Relaxed surfaces of CsAl3Sb2Te2 (I-4m2)

Miller indices refer to the conventional cell with roughly a = 4.3 Å, c = 27.6 Å. A slab's termination, or an adsorbate's site, needn't be the most stable one. Unless it was free, the lattice is the bulk crystal's, which may come from another functional.

A (001) slab (6 Al, 2 Cs, 4 Sb and 4 Te atoms), relaxed in r2SCAN+rVV10:
16
Lattice="6.0379 0 0 0 6.0379 0 0 0 30.2109" pbc="T T F"
Cs 1.509 1.509 8.401
Te 4.528 1.509 10.402
Te 1.509 4.528 10.411
Al 3.047 3.041 11.976
Al 6.01 6.016 11.976
Sb 1.509 1.509 13.507
Sb 4.528 4.528 13.568
Al 2.991 0 15.105
Al 0.028 3.019 15.105
Sb 4.528 1.509 16.643
Sb 1.509 4.528 16.704
Al 6.01 0.022 18.235
Al 3.047 2.997 18.235
Te 1.509 1.509 19.799
Te 4.528 4.528 19.809
Cs 1.509 4.528 21.81

A (001) slab (12 Al, 4 Cs, 8 Sb and 8 Te atoms), relaxed in r2SCAN+rVV10 with the first 18 atoms held:
32
Lattice="6.0379 0 0 0 6.0379 0 0 0 44.0417" pbc="T T F"
Al 3.019 0 15.105
Al 0 3.019 15.105
Sb 4.528 1.509 16.636
Sb 1.509 4.528 16.636
Al 0 0 18.159
Al 3.019 3.019 18.159
Te 1.509 1.509 19.701
Te 4.528 4.528 19.701
Cs 4.528 1.509 22.021
Cs 1.509 4.528 22.021
Te 1.509 1.509 24.341
Te 4.528 4.528 24.341
Al 3.019 0 25.882
Al 0 3.019 25.882
Sb 4.528 1.509 27.405
Sb 1.509 4.528 27.405
Al 0 0 28.936
Al 3.019 3.019 28.936
Cs 1.509 1.509 8.395
Te 4.528 1.509 10.405
Te 1.509 4.528 10.405
Al 3.036 3.036 11.974
Al 6.021 6.021 11.974
Sb 1.509 1.509 13.519
Sb 4.528 4.528 13.549
Sb 1.509 1.509 30.493
Sb 4.528 4.528 30.522
Al 3.002 0.017 32.067
Al 0.017 3.002 32.067
Te 4.528 1.509 33.637
Te 1.509 4.528 33.637
Cs 4.528 4.528 35.647
